Relaxed crystal structures

TaNbB4 (Immm), relaxed in r2SCAN:
{"group": "Immm", "cell": {"a": 3.097, "b": 5.363, "c": 6.626}, "sites": [["Ta", "2a", 0, 0, 0], ["Nb", "2c", 0.5, 0.5, 0], ["B", "8l", 0, 0.3334, 0.2503]]}

NbMoB4 (Immm), relaxed in r2SCAN:
{"group": "Immm", "cell": {"a": 3.072, "b": 5.322, "c": 6.585}, "sites": [["Mo", "2a", 0, 0, 0], ["Nb", "2c", 0.5, 0.5, 0], ["B", "8l", 0, 0.3329, 0.2496]]}

TaNbB4 (Cmcm), relaxed in r2SCAN:
{"group": "Cmcm", "cell": {"a": 6.625, "b": 6.197, "c": 5.359}, "sites": [["Ta", "4c", 0, 0.1247, 0.25], ["Nb", "4c", 0, 0.6253, 0.25], ["B", "16h", 0.2497, 0.125, 0.5833]]}
